Relaxed surfaces of Co12Pt17 (I-43m)

Miller indices refer to the conventional cell with roughly a = 9.3 Å. A slab's termination, or an adsorbate's site, needn't be the most stable one. Unless it was free, the lattice is the bulk crystal's, which may come from another functional.

A (100) slab (24 Co and 34 Pt atoms, net moment 63.7 μB), relaxed in r2SCAN:
58
Lattice="9.2683 0 0 0 9.2683 0 0 0 23.0596" pbc="T T F"
Co 0.831 0.831 7.331
Co 8.437 8.437 7.331
Pt 2.969 2.969 7.794
Pt 6.3 6.3 7.794
Pt 3.372 0.38 7.977
Pt 0.38 3.372 7.977
Pt 8.888 5.896 7.977
Pt 5.896 8.888 7.977
Co 5.367 2.111 8.323
Co 7.157 3.901 8.323
Co 2.111 5.367 8.323
Co 3.901 7.157 8.323
Pt 7.854 1.414 8.606
Pt 1.414 7.854 8.606
Pt 4.634 4.634 9.013
Pt 1.31 1.31 9.684
Pt 7.958 7.958 9.684
Co 3.792 2.093 10.07
Co 2.093 3.792 10.07
Co 7.176 5.477 10.07
Co 5.477 7.176 10.07
Pt 6.003 0.389 10.585
Pt 8.88 3.265 10.585
Pt 0.389 6.003 10.585
Pt 3.265 8.88 10.585
Pt 6.158 3.11 10.655
Pt 3.11 6.158 10.655
Co 8.432 0.836 11.251
Co 0.836 8.432 11.251
Co 3.798 3.798 11.809
Co 5.47 5.47 11.809
Pt 1.524 1.524 12.405
Pt 7.744 7.744 12.405
Pt 4.245 1.369 12.475
Pt 1.369 4.245 12.475
Pt 7.899 5.023 12.475
Pt 5.023 7.899 12.475
Co 6.727 0.843 12.99
Co 8.426 2.542 12.99
Co 0.843 6.727 12.99
Co 2.542 8.426 12.99
Pt 5.944 3.324 13.375
Pt 3.324 5.944 13.375
Pt 0 0 14.046
Pt 3.22 3.22 14.454
Pt 6.048 6.048 14.454
Co 2.523 0.733 14.737
Co 0.733 2.523 14.737
Co 8.535 6.745 14.737
Co 6.745 8.535 14.737
Pt 5.015 1.262 15.083
Pt 8.006 4.254 15.083
Pt 1.262 5.015 15.083
Pt 4.254 8.006 15.083
Pt 7.603 1.665 15.266
Pt 1.665 7.603 15.266
Co 5.466 3.803 15.729
Co 3.803 5.466 15.729

A (100) slab with O added as an adsorbate (24 Co, 1 O and 34 Pt atoms, net moment 64.4 μB), relaxed in r2SCAN with the first 29 atoms held:
59
Lattice="9.2683 0 0 0 9.2683 0 0 0 23.0596" pbc="T T F"
Co 0.831 0.831 6.081
Co 8.437 8.437 6.081
Pt 2.969 2.969 6.544
Pt 6.3 6.3 6.544
Pt 3.372 0.38 6.727
Pt 0.38 3.372 6.727
Pt 8.888 5.896 6.727
Pt 5.896 8.888 6.727
Co 5.367 2.111 7.073
Co 7.157 3.901 7.073
Co 2.111 5.367 7.073
Co 3.901 7.157 7.073
Pt 7.854 1.414 7.356
Pt 1.414 7.854 7.356
Pt 4.634 4.634 7.763
Pt 1.31 1.31 8.434
Pt 7.958 7.958 8.434
Co 3.792 2.093 8.82
Co 2.093 3.792 8.82
Co 7.176 5.477 8.82
Co 5.477 7.176 8.82
Pt 6.003 0.389 9.335
Pt 8.88 3.265 9.335
Pt 0.389 6.003 9.335
Pt 3.265 8.88 9.335
Pt 6.158 3.11 9.405
Pt 3.11 6.158 9.405
Co 8.432 0.836 10.001
Co 0.836 8.432 10.001
Co 3.801 3.801 10.552
Co 5.467 5.467 10.551
Pt 4.249 1.365 11.216
Pt 1.511 1.511 11.163
Pt 1.365 4.249 11.216
Pt 7.902 5.019 11.217
Pt 7.756 7.756 11.161
Pt 5.019 7.902 11.217
Co 6.724 0.859 11.738
Co 8.409 2.543 11.738
Co 0.859 6.724 11.738
Co 2.543 8.409 11.738
Pt 5.913 3.354 12.175
Pt 3.354 5.913 12.175
Pt 9.267 9.267 12.827
Pt 3.211 3.211 13.106
Pt 6.054 6.054 13.107
Co 2.513 0.726 13.484
Co 0.726 2.513 13.484
Co 8.541 6.751 13.482
Co 6.751 8.541 13.482
Pt 4.999 1.252 13.829
Pt 8.015 4.267 13.827
Pt 1.252 4.999 13.829
Pt 4.267 8.015 13.827
Pt 7.586 1.68 14.015
Pt 1.68 7.586 14.015
Co 5.571 3.696 14.626
Co 3.696 5.571 14.626
O 4.635 4.635 15.805
